Relaxed point defects in Sr2Rh3Zn (R-3m)

Each is one defect in a periodic cell, named by the atoms that it adds and removes. Nearby atoms may have rearranged, and its site needn't be the most stable one. Unless it was free, the lattice is the bulk crystal's, which may come from another functional.

One Sr vacancy (Rh24Sr15Zn8), relaxed in PBEsol:
47
Lattice="-5.5133 3.1831 8.4595 -5.5133 -3.1831 -8.4595 0 -6.3663 8.4595" pbc="T T T"
Zn -5.513 -3.183 -8.45
Zn -5.513 -6.378 -4.206
Zn -8.28 -1.586 -4.206
Zn -2.747 -1.586 -4.206
Sr -5.513 -3.183 -1.19
Zn -8.257 -4.767 0.003
Zn -2.77 -4.767 0.003
Zn -5.513 -0.015 0.003
Sr -5.513 -6.3 0.567
Sr -8.213 -1.625 0.567
Sr -2.814 -1.625 0.567
Rh -8.255 -6.361 2.134
Rh -2.771 -6.361 2.134
Rh -9.637 -3.969 2.134
Rh -6.871 -3.967 2.087
Rh -4.155 -3.967 2.087
Rh -1.39 -3.969 2.134
Rh -5.513 -1.615 2.087
Rh -6.895 0.78 2.134
Rh -4.132 0.78 2.134
Sr -5.513 -6.658 3.798
Sr -8.523 -1.445 3.798
Sr -2.504 -1.445 3.798
Zn -5.513 -3.183 4.206
Sr -8.225 -4.749 4.742
Sr -2.802 -4.749 4.742
Sr -5.513 -0.052 4.742
Rh -6.961 -7.073 6.37
Rh -4.066 -7.073 6.37
Rh -5.513 -4.766 6.351
Rh -9.606 -2.492 6.37
Rh -1.42 -2.492 6.37
Rh -6.884 -2.392 6.351
Rh -4.143 -2.392 6.351
Rh -8.159 0.016 6.37
Rh -2.868 0.016 6.37
Sr -8.283 -4.782 7.946
Sr -2.744 -4.782 7.946
Sr -5.513 0.014 7.946
Sr -5.513 -3.183 9.015
Rh -9.653 -5.573 10.556
Rh -1.374 -5.573 10.556
Rh -5.513 1.597 10.556
Sr -5.513 -3.183 12.161
Rh -6.877 -3.97 14.809
Rh -4.15 -3.97 14.809
Rh -5.513 -1.609 14.809

One Rh vacancy (Rh23Sr16Zn8), relaxed in PBEsol:
47
Lattice="-5.5133 3.1831 8.4595 -5.5133 -3.1831 -8.4595 0 -6.3663 8.4595" pbc="T T T"
Rh -4.134 -2.402 -6.295
Zn -5.514 -6.351 -4.238
Sr -5.506 -3.164 -3.684
Rh -9.638 -0.807 -2.101
Rh -6.902 -0.807 -2.101
Sr -5.506 -3.202 -0.546
Zn -8.27 -4.772 0.001
Zn -5.514 -0.015 0.008
Sr -5.522 -6.379 0.545
Sr -2.757 -1.591 0.462
Sr -8.27 -1.609 0.569
Rh -2.757 -6.366 2.115
Rh -9.64 -3.968 2.118
Rh -6.9 -3.968 2.118
Rh -4.134 -3.964 2.065
Rh -5.513 -1.592 2.115
Rh 0 -1.592 2.115
Rh -4.126 0.785 2.112
Rh -1.387 0.785 2.112
Rh -6.893 0.781 2.164
Sr -5.522 -6.354 3.685
Sr -2.757 -1.574 3.66
Sr -8.27 -1.592 3.768
Zn -2.757 -7.866 4.228
Zn -5.513 -3.168 4.222
Zn -2.757 1.589 4.228
Sr -2.757 -4.714 4.726
Sr -8.27 -4.795 4.771
Sr -5.521 0.019 4.776
Rh -4.123 -7.059 6.304
Rh -1.391 -7.059 6.304
Rh -5.513 -4.775 6.345
Rh 0 -4.775 6.345
Rh -4.125 -2.376 6.331
Rh -1.388 -2.376 6.331
Rh -2.757 0 6.345
Rh -9.636 -2.491 6.385
Rh -6.904 -2.491 6.385
Sr -2.757 -4.754 7.918
Sr -5.521 -0.019 7.914
Sr -8.27 -4.835 7.964
Zn -8.27 -1.684 8.461
Zn -5.513 3.168 8.467
Sr -5.504 -3.196 9.004
Rh -6.893 -0.781 10.525
Rh -2.757 -3.183 10.574
Sr -5.504 -3.17 12.145

One Zn vacancy (Rh24Sr16Zn7), relaxed in PBEsol:
47
Lattice="-5.5133 3.1831 8.4595 -5.5133 -3.1831 -8.4595 0 -6.3663 8.4595" pbc="T T T"
Rh -5.513 -4.745 -6.222
Rh -6.866 -2.402 -6.222
Rh -4.161 -2.402 -6.222
Zn -2.757 -1.592 -4.23
Sr -5.513 -3.183 -3.594
Rh -6.889 -5.59 -2.079
Rh -4.137 -5.59 -2.079
Rh -8.286 -3.172 -2.079
Rh -2.741 -3.172 -2.079
Rh -6.909 -0.788 -2.079
Rh -4.117 -0.788 -2.079
Sr -5.513 -3.183 -0.478
Zn -2.757 -4.775 0
Zn -5.513 0 0
Sr -5.513 -6.449 0.549
Sr -8.342 -1.55 0.549
Sr -2.685 -1.55 0.549
Rh -6.892 -3.979 2.116
Rh -4.135 -3.979 2.116
Rh -5.513 -1.591 2.116
Sr -5.513 -6.37 3.721
Sr -8.274 -1.589 3.721
Sr -2.753 -1.589 3.721
Zn -5.513 -3.183 4.23
Zn 0 -3.183 4.23
Zn -2.757 1.592 4.23
Sr -8.274 -4.777 4.739
Sr -2.753 -4.777 4.739
Sr -5.513 0.004 4.739
Rh -5.513 -4.775 6.343
Rh -6.892 -2.387 6.343
Rh -4.135 -2.387 6.343
Sr -8.342 -4.816 7.911
Sr -2.685 -4.816 7.911
Sr -5.513 0.083 7.911
Zn -2.757 -1.592 8.46
Sr -5.513 -3.183 8.938
Rh -6.909 -5.578 10.539
Rh -4.117 -5.578 10.539
Rh -8.286 -3.195 10.539
Rh -2.741 -3.195 10.539
Rh -6.889 -0.777 10.539
Rh -4.137 -0.777 10.539
Sr -5.513 -3.183 12.053
Rh -6.866 -3.964 14.681
Rh -4.161 -3.964 14.681
Rh -5.513 -1.622 14.681
